Relaxed structures from a DFT study of HF adsorbed on Rh(111) precovered with 6.0 N per nm²

They can include metastable forms and reference structures, such as a clean host or a free molecule. Learned potentials proposed many of the starting structures, and made any amorphous part.

A slab (FHN6Rh64), relaxed in rev-vdW-DF2 with the first 32 atoms held:
72
Lattice="10.7803 0 0 -5.3901 9.336 0 0 0 22.5" pbc="T T F"
Rh 0 1.556 6
Rh 2.695 1.556 6
Rh 5.39 1.556 6
Rh 8.085 1.556 6
Rh -1.347 3.89 6
Rh 1.347 3.89 6
Rh 4.043 3.89 6
Rh 6.738 3.89 6
Rh -2.695 6.224 6
Rh 0 6.224 6
Rh 2.695 6.224 6
Rh 5.39 6.224 6
Rh -4.043 8.558 6
Rh -1.348 8.558 6
Rh 1.348 8.558 6
Rh 4.043 8.558 6
Rh 1.347 0.778 8.2
Rh 4.043 0.778 8.2
Rh 6.738 0.778 8.2
Rh 9.433 0.778 8.2
Rh 0 3.112 8.2
Rh 2.695 3.112 8.2
Rh 5.39 3.112 8.2
Rh 8.085 3.112 8.2
Rh -1.347 5.446 8.2
Rh 1.347 5.446 8.2
Rh 4.043 5.446 8.2
Rh 6.738 5.446 8.2
Rh -2.695 7.78 8.2
Rh 0 7.78 8.2
Rh 2.695 7.78 8.2
Rh 5.39 7.78 8.2
Rh 0.006 0.004 10.336
Rh 6.74 2.333 10.312
Rh 2.682 4.677 10.326
Rh 1.342 6.999 10.346
Rh -2.7 9.335 10.325
Rh 8.092 0.003 10.38
Rh 1.356 2.318 10.388
Rh 4.048 2.332 10.377
Rh 9.43 2.335 10.37
Rh 0.013 4.677 10.381
Rh 5.381 4.672 10.359
Rh 8.089 4.658 10.359
Rh -4.047 7.016 10.398
Rh -1.356 7.006 10.378
Rh 4.046 7 10.403
Rh 0.006 9.334 10.375
Rh -0.031 1.628 12.628
Rh 2.729 1.571 12.609
Rh 5.405 1.557 12.607
Rh 8.097 1.59 12.602
Rh 1.375 3.841 12.64
Rh -1.303 3.901 12.649
Rh 4.063 3.887 12.568
Rh 6.707 3.93 12.601
Rh 5.443 6.213 12.565
Rh -1.321 8.589 12.594
Rh 1.359 8.598 12.592
Rh 4.025 8.56 12.59
Rh -2.714 6.188 12.657
Rh 2.694 6.227 12.699
Rh -4.029 8.548 12.73
Rh -0.033 6.252 12.811
N 2.822 0.061 13.724
N 10.661 0.071 13.691
N 6.735 2.377 13.678
N 2.751 4.543 13.742
N -1.446 5.387 13.813
N 1.353 7.16 13.767
H 4.138 5.387 15.043
F 4.939 5.884 15.152

A slab (FHN6Rh64), relaxed in rev-vdW-DF2 with the first 32 atoms held:
72
Lattice="10.7803 0 0 -5.3901 9.336 0 0 0 22.5" pbc="T T F"
Rh 0 1.556 6
Rh 2.695 1.556 6
Rh 5.39 1.556 6
Rh 8.085 1.556 6
Rh -1.347 3.89 6
Rh 1.347 3.89 6
Rh 4.043 3.89 6
Rh 6.738 3.89 6
Rh -2.695 6.224 6
Rh 0 6.224 6
Rh 2.695 6.224 6
Rh 5.39 6.224 6
Rh -4.043 8.558 6
Rh -1.348 8.558 6
Rh 1.348 8.558 6
Rh 4.043 8.558 6
Rh 1.347 0.778 8.2
Rh 4.043 0.778 8.2
Rh 6.738 0.778 8.2
Rh 9.433 0.778 8.2
Rh 0 3.112 8.2
Rh 2.695 3.112 8.2
Rh 5.39 3.112 8.2
Rh 8.085 3.112 8.2
Rh -1.347 5.446 8.2
Rh 1.347 5.446 8.2
Rh 4.043 5.446 8.2
Rh 6.738 5.446 8.2
Rh -2.695 7.78 8.2
Rh 0 7.78 8.2
Rh 2.695 7.78 8.2
Rh 5.39 7.78 8.2
Rh -1.341 2.327 10.326
Rh 5.381 4.675 10.329
Rh -1.346 7.006 10.32
Rh 1.341 7.004 10.347
Rh 5.385 9.332 10.346
Rh 2.691 0.002 10.37
Rh 5.39 0.001 10.367
Rh 8.103 0.006 10.373
Rh 1.337 2.324 10.371
Rh 4.046 2.337 10.374
Rh 6.734 2.349 10.361
Rh -2.688 4.675 10.381
Rh -0.005 4.658 10.372
Rh 2.694 4.667 10.363
Rh -4.035 7.009 10.382
Rh 4.046 6.993 10.387
Rh 5.446 1.489 12.568
Rh 2.733 1.585 12.645
Rh 8.035 1.609 12.604
Rh -1.329 3.93 12.587
Rh 1.386 3.921 12.64
Rh 6.738 3.894 12.58
Rh -2.682 6.248 12.6
Rh 0.02 6.194 12.602
Rh 5.438 6.22 12.619
Rh 2.649 6.283 12.637
Rh -3.991 8.568 12.587
Rh -1.312 8.632 12.613
Rh 1.39 8.61 12.634
Rh -0.027 1.546 12.706
Rh 4.03 3.912 12.775
Rh 4.061 8.512 12.829
N 9.309 2.441 13.703
N -1.321 7.036 13.651
N 2.625 3.079 13.808
N 5.5 4.71 13.753
N 2.582 7.751 13.826
N -5.241 9.275 13.769
H 5.524 2.975 15.113
F 5.546 2.031 15.164

A slab (FHN6Rh64), relaxed in rev-vdW-DF2 with the first 32 atoms held:
72
Lattice="10.7803 0 0 -5.3901 9.336 0 0 0 22.5" pbc="T T F"
Rh 0 1.556 6
Rh 2.695 1.556 6
Rh 5.39 1.556 6
Rh 8.085 1.556 6
Rh -1.347 3.89 6
Rh 1.347 3.89 6
Rh 4.043 3.89 6
Rh 6.738 3.89 6
Rh -2.695 6.224 6
Rh 0 6.224 6
Rh 2.695 6.224 6
Rh 5.39 6.224 6
Rh -4.043 8.558 6
Rh -1.348 8.558 6
Rh 1.348 8.558 6
Rh 4.043 8.558 6
Rh 1.347 0.778 8.2
Rh 4.043 0.778 8.2
Rh 6.738 0.778 8.2
Rh 9.433 0.778 8.2
Rh 0 3.112 8.2
Rh 2.695 3.112 8.2
Rh 5.39 3.112 8.2
Rh 8.085 3.112 8.2
Rh -1.347 5.446 8.2
Rh 1.347 5.446 8.2
Rh 4.043 5.446 8.2
Rh 6.738 5.446 8.2
Rh -2.695 7.78 8.2
Rh 0 7.78 8.2
Rh 2.695 7.78 8.2
Rh 5.39 7.78 8.2
Rh -1.347 2.343 10.328
Rh -2.689 4.666 10.332
Rh 2.691 4.671 10.333
Rh 1.345 6.999 10.333
Rh -2.707 9.331 10.334
Rh 5.384 0.002 10.377
Rh 10.777 0.004 10.378
Rh 1.351 2.331 10.373
Rh 4.045 2.329 10.376
Rh 6.754 2.341 10.359
Rh 0.006 4.67 10.421
Rh 5.392 4.675 10.361
Rh -4.041 6.998 10.384
Rh -1.349 7.004 10.376
Rh 4.026 6.99 10.361
Rh 2.703 9.331 10.372
Rh 5.453 1.6 12.55
Rh 8.072 1.512 12.615
Rh 0.012 1.587 12.6
Rh 2.713 1.57 12.603
Rh 1.371 3.843 12.612
Rh 4.106 3.859 12.607
Rh 6.691 3.9 12.608
Rh -2.665 6.227 12.614
Rh 5.371 6.249 12.633
Rh -0.033 6.267 12.605
Rh 4.066 8.527 12.635
Rh -1.342 8.566 12.603
Rh 1.343 8.64 12.605
Rh -1.349 3.898 12.725
Rh 2.657 6.21 12.716
Rh -4.056 8.552 12.814
N 2.797 0.072 13.73
N 9.437 2.2 13.721
N 2.734 4.538 13.702
N 7.96 4.744 13.743
N 1.238 7.116 13.697
N 5.299 7.72 13.824
H 7.301 4.039 15.398
F 6.801 3.497 15.99

A slab (FHN6Rh64), relaxed in rev-vdW-DF2 with the first 32 atoms held:
72
Lattice="10.7803 0 0 -5.3901 9.336 0 0 0 22.5" pbc="T T F"
Rh 0 1.556 6
Rh 2.695 1.556 6
Rh 5.39 1.556 6
Rh 8.085 1.556 6
Rh -1.347 3.89 6
Rh 1.347 3.89 6
Rh 4.043 3.89 6
Rh 6.738 3.89 6
Rh -2.695 6.224 6
Rh 0 6.224 6
Rh 2.695 6.224 6
Rh 5.39 6.224 6
Rh -4.043 8.558 6
Rh -1.348 8.558 6
Rh 1.348 8.558 6
Rh 4.043 8.558 6
Rh 1.347 0.778 8.2
Rh 4.043 0.778 8.2
Rh 6.738 0.778 8.2
Rh 9.433 0.778 8.2
Rh 0 3.112 8.2
Rh 2.695 3.112 8.2
Rh 5.39 3.112 8.2
Rh 8.085 3.112 8.2
Rh -1.347 5.446 8.2
Rh 1.347 5.446 8.2
Rh 4.043 5.446 8.2
Rh 6.738 5.446 8.2
Rh -2.695 7.78 8.2
Rh 0 7.78 8.2
Rh 2.695 7.78 8.2
Rh 5.39 7.78 8.2
Rh 0.001 0.014 10.333
Rh 4.051 2.327 10.332
Rh -0.009 4.679 10.343
Rh -1.359 7 10.33
Rh 8.101 0.006 10.351
Rh -1.342 2.335 10.368
Rh 1.352 2.334 10.387
Rh 6.736 2.328 10.362
Rh -2.696 4.676 10.369
Rh 2.694 4.662 10.359
Rh 5.388 4.652 10.352
Rh -4.046 7.007 10.382
Rh 1.345 7.005 10.365
Rh 4.048 7.002 10.366
Rh -2.696 9.335 10.366
Rh 0 9.331 10.383
Rh 2.722 1.532 12.604
Rh 8.007 1.582 12.637
Rh -1.328 3.811 12.634
Rh 1.309 3.942 12.617
Rh 3.99 3.922 12.589
Rh 6.793 3.94 12.633
Rh 2.691 6.226 12.569
Rh 5.366 6.173 12.636
Rh 0.042 6.257 12.585
Rh -1.387 8.546 12.594
Rh 4.036 8.493 12.59
Rh -4.05 8.605 12.595
Rh 1.399 8.568 12.635
Rh -0.004 1.577 12.812
Rh 5.399 1.555 12.783
Rh -2.708 6.213 12.789
N 3.937 2.423 13.718
N -1.234 7.055 13.716
N 5.351 9.21 13.718
N 6.813 0.717 13.818
N 0.025 3.234 13.828
N 6.634 5.406 13.817
F 2.5 6.013 15.201
H 1.897 5.293 15.254

A slab (FHN6Rh64), relaxed in rev-vdW-DF2 with the first 32 atoms held:
72
Lattice="10.7803 0 0 -5.3901 9.336 0 0 0 22.5" pbc="T T F"
Rh 0 1.556 6
Rh 2.695 1.556 6
Rh 5.39 1.556 6
Rh 8.085 1.556 6
Rh -1.347 3.89 6
Rh 1.347 3.89 6
Rh 4.043 3.89 6
Rh 6.738 3.89 6
Rh -2.695 6.224 6
Rh 0 6.224 6
Rh 2.695 6.224 6
Rh 5.39 6.224 6
Rh -4.043 8.558 6
Rh -1.348 8.558 6
Rh 1.348 8.558 6
Rh 4.043 8.558 6
Rh 1.347 0.778 8.2
Rh 4.043 0.778 8.2
Rh 6.738 0.778 8.2
Rh 9.433 0.778 8.2
Rh 0 3.112 8.2
Rh 2.695 3.112 8.2
Rh 5.39 3.112 8.2
Rh 8.085 3.112 8.2
Rh -1.347 5.446 8.2
Rh 1.347 5.446 8.2
Rh 4.043 5.446 8.2
Rh 6.738 5.446 8.2
Rh -2.695 7.78 8.2
Rh 0 7.78 8.2
Rh 2.695 7.78 8.2
Rh 5.39 7.78 8.2
Rh 5.381 0.013 10.327
Rh 4.038 2.334 10.347
Rh -2.697 4.678 10.317
Rh -0.006 4.67 10.343
Rh 4.04 6.996 10.333
Rh 2.708 0.007 10.377
Rh 8.081 0.002 10.362
Rh 1.352 2.329 10.365
Rh 6.734 2.333 10.406
Rh 9.427 2.332 10.364
Rh 2.696 4.661 10.379
Rh 5.397 4.679 10.374
Rh -4.04 7.003 10.38
Rh -1.342 6.998 10.377
Rh 1.348 7.007 10.373
Rh -5.382 9.323 10.356
Rh 8.148 1.534 12.555
Rh -0.006 1.576 12.644
Rh -1.334 3.855 12.577
Rh 1.304 3.941 12.632
Rh 4.085 3.93 12.592
Rh 6.736 3.913 12.576
Rh 0.033 6.214 12.643
Rh -2.675 6.271 12.639
Rh 5.417 6.262 12.601
Rh -1.327 8.496 12.613
Rh -3.985 8.58 12.648
Rh 1.387 8.587 12.575
Rh 4.03 8.6 12.595
Rh 5.398 1.564 12.715
Rh 2.665 1.609 12.809
Rh 2.695 6.217 12.814
N -2.673 4.641 13.675
N 4.147 7.102 13.719
N 0.038 9.196 13.699
N 1.248 0.743 13.797
N 4.059 2.502 13.768
N 1.26 5.402 13.832
H 8.099 3.038 15.001
F 8.08 2.097 15.125

A slab (N6Rh64), relaxed in rev-vdW-DF2 with the first 32 atoms held:
70
Lattice="10.7803 0 0 -5.3901 9.336 0 0 0 22.5" pbc="T T F"
Rh 0 1.556 6
Rh 2.695 1.556 6
Rh 5.39 1.556 6
Rh 8.085 1.556 6
Rh -1.347 3.89 6
Rh 1.347 3.89 6
Rh 4.043 3.89 6
Rh 6.738 3.89 6
Rh -2.695 6.224 6
Rh 0 6.224 6
Rh 2.695 6.224 6
Rh 5.39 6.224 6
Rh -4.043 8.558 6
Rh -1.348 8.558 6
Rh 1.348 8.558 6
Rh 4.043 8.558 6
Rh 1.347 0.778 8.2
Rh 4.043 0.778 8.2
Rh 6.738 0.778 8.2
Rh 9.433 0.778 8.2
Rh 0 3.112 8.2
Rh 2.695 3.112 8.2
Rh 5.39 3.112 8.2
Rh 8.085 3.112 8.2
Rh -1.347 5.446 8.2
Rh 1.347 5.446 8.2
Rh 4.043 5.446 8.2
Rh 6.738 5.446 8.2
Rh -2.695 7.78 8.2
Rh 0 7.78 8.2
Rh 2.695 7.78 8.2
Rh 5.39 7.78 8.2
Rh 0.001 0.014 10.334
Rh 4.05 2.327 10.334
Rh -0.009 4.679 10.347
Rh -1.359 6.999 10.333
Rh 8.101 0.006 10.351
Rh -1.343 2.335 10.367
Rh 1.351 2.336 10.391
Rh 6.736 2.328 10.362
Rh -2.696 4.676 10.369
Rh 2.692 4.66 10.357
Rh 5.388 4.651 10.353
Rh -4.046 7.007 10.383
Rh 1.343 7.006 10.362
Rh 4.051 7.003 10.359
Rh -2.696 9.335 10.366
Rh -0.001 9.33 10.385
Rh 2.69 6.224 12.545
Rh 2.719 1.531 12.603
Rh 8.006 1.579 12.636
Rh -1.331 3.81 12.631
Rh 1.313 3.947 12.633
Rh 3.987 3.926 12.595
Rh 6.791 3.938 12.633
Rh 5.362 6.173 12.638
Rh 0.048 6.256 12.595
Rh -1.387 8.547 12.593
Rh 4.031 8.486 12.593
Rh -4.051 8.601 12.594
Rh 1.399 8.563 12.638
Rh -0.007 1.57 12.807
Rh 5.398 1.553 12.783
Rh -2.709 6.211 12.789
N 3.936 2.421 13.714
N -1.237 7.055 13.713
N 5.349 9.206 13.717
N 6.811 0.715 13.818
N 0.018 3.224 13.817
N 6.633 5.405 13.816
